Relaxed structures: P21/c MoO2(10-1) on P63mc MgTe(10-10)

5 cells of MoO2(10-1) on 4 of MgTe(10-10), with [111] along [0001]; the film is strained by +3.4% and −3.3% in the plane and +0.5% along its normal. The learned potential PET-MAD placed the film on the substrate, for up to three pairs of terminations. DFT then relaxed up to 6 Å on each side of the interface, with the rest of the substrate held and the rest of the film rigid, and the same atoms of each slab alone.

The interface (40 Mg, 50 Mo, 100 O and 40 Te atoms), relaxed in r2SCAN+rVV10:
230
Lattice="0 7.4361 0 -18.2175 0 0 0 0 44.8" pbc="T T F"
Te -13.665 4.424 7.026
Te -9.111 4.424 7.026
Te -4.556 4.424 7.026
Te -0.002 4.424 7.026
Mg -13.662 6.939 7.885
Mg -9.107 6.939 7.885
Mg -4.553 6.939 7.885
Mg 0.001 6.939 7.885
Mg -15.941 3.749 8.448
Mg -11.387 3.749 8.448
Mg -6.832 3.749 8.448
Mg -2.278 3.749 8.448
Te -15.938 0.881 8.583
Te -11.383 0.881 8.583
Te -6.829 0.881 8.583
Te -2.275 0.881 8.583
Te -15.94 4.636 11.153
Te -11.386 4.636 11.153
Te -6.832 4.636 11.153
Te -2.277 4.636 11.153
Mg -15.942 7.42 11.244
Mg -11.387 7.42 11.244
Mg -6.833 7.42 11.244
Mg -2.279 7.42 11.244
Te -13.663 0.947 12.498
Te -9.109 0.947 12.498
Te -4.554 0.947 12.498
Te 0 0.947 12.498
Mg -13.663 3.738 12.498
Mg -9.109 3.738 12.498
Mg -4.554 3.738 12.498
Mg 0 3.738 12.498
Mg -13.663 0.02 15.127
Mg -9.109 0.02 15.127
Mg -4.554 0.02 15.127
Mg 0 0.02 15.127
Te -13.663 4.665 15.127
Te -9.109 4.665 15.127
Te -4.554 4.665 15.127
Te 0 4.665 15.127
Te -15.94 0.947 16.442
Te -11.386 0.947 16.442
Te -6.832 0.947 16.442
Te -2.277 0.947 16.442
Mg -15.94 3.738 16.442
Mg -11.386 3.738 16.442
Mg -6.832 3.738 16.442
Mg -2.277 3.738 16.442
Mg -15.94 0.02 19.072
Mg -11.386 0.02 19.072
Mg -6.832 0.02 19.072
Mg -2.277 0.02 19.072
Te -15.94 4.665 19.072
Te -11.386 4.665 19.072
Te -6.832 4.665 19.072
Te -2.277 4.665 19.072
Mg -13.681 3.401 20.105
Mg -9.134 3.539 20.221
Mg -18.181 3.758 20.279
Mg -4.567 3.773 20.378
Te -13.711 0.641 20.547
Te -9.116 0.769 20.499
Te -18.203 1.029 20.455
Te -4.538 1.014 20.55
Te -13.823 4.024 22.732
Te -17.651 5.251 22.654
Te -9.372 4.382 22.832
Te -4.583 5.198 22.873
Mg -9.409 7.115 23.209
Mg -18.139 0.494 23.258
Mg -4.465 0.565 23.528
Mg -14.508 6.523 23.49
Mg -1.957 4.747 23.602
Te -12.047 0.24 23.93
Mg -6.865 4.177 23.977
Te -7.229 1.285 24.23
Te -2.035 2.033 24.201
Mg -11.539 3.151 24.159
Te -15.471 2.116 25.024
O -17.647 0.162 25.202
Mg -16.884 4.685 25.233
O -15.325 6.129 25.299
O -9.444 6.734 25.287
O -1.968 5.602 25.37
O -4.174 0.211 25.496
O -12.602 4.14 25.608
O -7.505 4.858 25.74
O -5.31 2.936 25.773
O -11.046 2.129 25.917
O -0.125 3.638 25.919
Mo -18.095 1.723 26.383
Mo -10.758 0.168 26.465
Mo -7.068 3.024 26.612
Mo -14.328 4.438 26.552
Mo -3.507 6.059 26.587
Mo -16.337 7.216 26.643
Mo -5.449 1.201 26.693
Mo -1.857 4.193 26.742
Mo -8.988 5.6 26.78
Mo -12.666 2.688 26.869
O -12.555 0.72 27.435
O -8.959 3.707 27.426
O -16.255 5.173 27.368
O -1.61 2.28 27.523
O -5.278 6.643 27.508
O -18.085 0.083 27.601
O -10.849 5.94 27.552
O -7.136 1.422 27.741
O -3.582 4.464 27.751
O -14.401 3.024 27.878
O -13.555 5.594 27.887
O -2.596 7.054 27.881
O -9.916 1.093 27.957
O -17.182 2.557 27.959
O -15.331 0.487 28.12
O -6.321 4.023 28.073
O -0.818 4.984 28.124
O -8.044 6.397 28.125
O -4.408 1.915 28.157
O -11.709 3.469 28.251
Mo -17.176 4.3 28.949
Mo -2.57 1.331 28.956
Mo -9.864 2.804 28.984
Mo -6.191 5.767 28.996
Mo -13.527 7.281 28.957
Mo -11.987 5.314 29.128
Mo -1.023 6.79 29.105
Mo -8.338 0.824 29.152
Mo -15.647 2.299 29.157
Mo -4.683 3.751 29.165
O -17.44 6.125 29.936
O -6.529 0.146 29.998
O -13.809 1.629 29.998
O -2.871 3.106 29.99
O -10.16 4.652 29.951
O -1.017 1.051 30.146
O -8.305 2.538 30.148
O -11.954 7.026 30.122
O -15.641 4.028 30.157
O -4.663 5.485 30.173
O -3.722 0.609 30.372
O -10.99 2.119 30.41
O -0.082 3.606 30.381
O -7.361 5.099 30.405
O -14.652 6.572 30.385
O -12.977 4.369 30.548
O -2.034 5.843 30.523
O -16.622 1.369 30.571
O -5.688 2.846 30.598
O -9.332 7.323 30.564
Mo -5.409 0.951 31.397
Mo -12.696 2.438 31.397
Mo -1.766 3.925 31.397
Mo -9.053 5.413 31.397
Mo -16.34 6.9 31.397
Mo -11.026 0.543 31.588
Mo -0.095 2.031 31.588
Mo -7.382 3.518 31.588
Mo -14.669 5.005 31.588
Mo -3.739 6.492 31.588
O -18.032 0.144 32.438
O -7.101 1.631 32.438
O -14.388 3.118 32.438
O -3.458 4.606 32.438
O -10.745 6.093 32.438
O -12.688 0.881 32.624
O -1.757 2.368 32.624
O -9.044 3.856 32.624
O -16.331 5.343 32.624
O -5.401 6.83 32.624
O -15.397 0.443 32.823
O -4.467 1.931 32.823
O -11.754 3.418 32.823
O -0.823 4.905 32.823
O -8.11 6.392 32.823
O -9.908 1.34 33.01
O -17.195 2.827 33.01
O -6.264 4.314 33.01
O -13.551 5.802 33.01
O -2.621 7.289 33.01
Mo -8.113 0.679 33.843
Mo -15.4 2.167 33.843
Mo -4.469 3.654 33.843
Mo -11.756 5.141 33.843
Mo -0.826 6.628 33.843
Mo -13.838 0.171 33.992
Mo -2.908 1.658 33.992
Mo -10.195 3.145 33.992
Mo -17.482 4.633 33.992
Mo -6.551 6.12 33.992
O -1.091 0.978 34.901
O -8.378 2.465 34.901
O -15.665 3.953 34.901
O -4.735 5.44 34.901
O -12.022 6.927 34.901
O -6.554 0.402 35.038
O -13.841 1.889 35.038
O -2.91 3.377 35.038
O -10.197 4.864 35.038
O -17.484 6.351 35.038
O -16.515 1.467 35.333
O -5.584 2.954 35.333
O -12.871 4.442 35.333
O -1.941 5.929 35.333
O -9.228 7.416 35.333
O -3.81 0.74 35.533
O -11.097 2.227 35.533
O -0.166 3.714 35.533
O -7.453 5.202 35.533
O -14.74 6.689 35.533
Mo -11.008 0.324 36.244
Mo -0.078 1.811 36.244
Mo -7.365 3.299 36.244
Mo -14.652 4.786 36.244
Mo -3.722 6.273 36.244
Mo -5.635 1.29 36.426
Mo -12.922 2.777 36.426
Mo -1.992 4.264 36.426
Mo -9.279 5.751 36.426
Mo -16.566 7.239 36.426
O -12.448 1.122 37.27
O -1.517 2.609 37.27
O -8.804 4.096 37.27
O -16.091 5.584 37.27
O -5.16 7.071 37.27
O -17.499 0.861 37.701
O -6.568 2.348 37.701
O -13.855 3.836 37.701
O -2.925 5.323 37.701
O -10.212 6.81 37.701

The strained slab of P21/c MoO2(10-1) alone (50 Mo and 100 O atoms), relaxed in r2SCAN+rVV10:
150
Lattice="0 7.4361 0 -18.2175 0 0 0 0 25.6" pbc="T T F"
O -17.309 0.561 6.612
O -6.379 2.047 6.612
O -13.666 3.535 6.612
O -2.735 5.022 6.612
O -10.022 6.509 6.612
O -3.94 0.481 7.077
O -11.227 1.968 7.077
O -0.296 3.455 7.077
O -7.584 4.942 7.077
O -14.87 6.43 7.077
Mo -10.836 0.26 7.812
Mo -18.123 1.748 7.812
Mo -7.192 3.235 7.812
Mo -14.479 4.722 7.812
Mo -3.549 6.209 7.812
Mo -5.44 1.189 8.043
Mo -12.726 2.677 8.043
Mo -1.796 4.164 8.043
Mo -9.083 5.651 8.043
Mo -16.37 7.138 8.043
O -12.639 0.786 8.741
O -1.709 2.274 8.741
O -8.996 3.761 8.741
O -16.283 5.248 8.741
O -5.352 6.735 8.741
O -18.167 0.065 8.948
O -7.237 1.552 8.948
O -14.524 3.04 8.948
O -3.593 4.527 8.948
O -10.88 6.014 8.948
O -9.945 1.111 9.283
O -17.232 2.598 9.283
O -6.301 4.085 9.283
O -13.588 5.572 9.283
O -2.658 7.06 9.283
O -15.373 0.535 9.415
O -4.443 2.022 9.415
O -11.73 3.509 9.415
O -0.799 4.997 9.415
O -8.086 6.484 9.415
Mo -2.631 1.353 10.299
Mo -9.918 2.84 10.299
Mo -17.205 4.327 10.299
Mo -6.275 5.815 10.299
Mo -13.562 7.302 10.299
Mo -8.358 0.869 10.435
Mo -15.645 2.356 10.435
Mo -4.714 3.844 10.435
Mo -12.001 5.331 10.435
Mo -1.071 6.818 10.435
O -6.549 0.207 11.26
O -13.836 1.695 11.26
O -2.906 3.182 11.26
O -10.193 4.669 11.26
O -17.48 6.156 11.26
O -1.059 1.101 11.461
O -8.346 2.589 11.461
O -15.633 4.076 11.461
O -4.702 5.563 11.461
O -11.989 7.05 11.461
O -3.75 0.674 11.701
O -11.037 2.162 11.701
O -0.107 3.649 11.701
O -7.394 5.136 11.701
O -14.681 6.623 11.701
O -16.637 1.426 11.877
O -5.707 2.913 11.877
O -12.994 4.4 11.877
O -2.063 5.888 11.877
O -9.35 7.375 11.877
Mo -5.441 0.993 12.705
Mo -12.728 2.481 12.705
Mo -1.798 3.968 12.705
Mo -9.085 5.455 12.705
Mo -16.372 6.942 12.705
Mo -11.058 0.586 12.896
Mo -0.127 2.073 12.896
Mo -7.414 3.56 12.896
Mo -14.701 5.048 12.896
Mo -3.771 6.535 12.896
O -18.064 0.186 13.745
O -7.133 1.673 13.745
O -14.42 3.161 13.745
O -3.49 4.648 13.745
O -10.777 6.135 13.745
O -12.72 0.924 13.932
O -1.789 2.411 13.932
O -9.076 3.898 13.932
O -16.363 5.385 13.932
O -5.433 6.873 13.932
O -15.429 0.486 14.13
O -4.499 1.973 14.13
O -11.786 3.46 14.13
O -0.855 4.947 14.13
O -8.142 6.435 14.13
O -9.94 1.383 14.318
O -17.227 2.87 14.318
O -6.296 4.357 14.318
O -13.583 5.844 14.318
O -2.653 7.332 14.318
Mo -8.145 0.722 15.151
Mo -15.432 2.209 15.151
Mo -4.501 3.696 15.151
Mo -11.788 5.184 15.151
Mo -0.858 6.671 15.151
Mo -13.87 0.213 15.3
Mo -2.94 1.701 15.3
Mo -10.227 3.188 15.3
Mo -17.514 4.675 15.3
Mo -6.583 6.162 15.3
O -1.123 1.021 16.208
O -8.41 2.508 16.208
O -15.697 3.995 16.208
O -4.767 5.482 16.208
O -12.054 6.97 16.208
O -6.586 0.445 16.346
O -13.873 1.932 16.346
O -2.942 3.419 16.346
O -10.229 4.906 16.346
O -17.516 6.394 16.346
O -9.26 0.022 16.64
O -16.547 1.51 16.64
O -5.616 2.997 16.64
O -12.903 4.484 16.64
O -1.973 5.971 16.64
O -3.842 0.783 16.841
O -11.129 2.27 16.841
O -0.198 3.757 16.841
O -7.485 5.244 16.841
O -14.772 6.731 16.841
Mo -11.04 0.366 17.552
Mo -0.11 1.854 17.552
Mo -7.397 3.341 17.552
Mo -14.684 4.828 17.552
Mo -3.753 6.315 17.552
Mo -5.667 1.332 17.733
Mo -12.954 2.819 17.733
Mo -2.024 4.307 17.733
Mo -9.311 5.794 17.733
Mo -16.598 7.281 17.733
O -12.479 1.165 18.578
O -1.549 2.652 18.578
O -8.836 4.139 18.578
O -16.123 5.626 18.578
O -5.192 7.113 18.578
O -17.531 0.904 19.009
O -6.6 2.391 19.009
O -13.887 3.878 19.009
O -2.957 5.365 19.009
O -10.244 6.852 19.009
